Relaxed crystal structures

ThAs2 (P4/nmm), relaxed in r2SCAN:
{"group": "P4/nmm", "origin": 2, "cell": {"a": 4.107, "c": 8.613}, "sites": [["Th", "2c", 0.25, 0.25, 0.282], ["As", "2a", 0.75, 0.25, 0], ["As", "2c", 0.25, 0.25, 0.637]]}

ZrBeAs (P4/nmm), relaxed in r2SCAN:
{"group": "P4/nmm", "origin": 2, "cell": {"a": 3.689, "c": 6.888}, "sites": [["Zr", "2c", 0.25, 0.25, 0.3404], ["Be", "2a", 0.75, 0.25, 0], ["As", "2c", 0.25, 0.25, 0.7513]]}
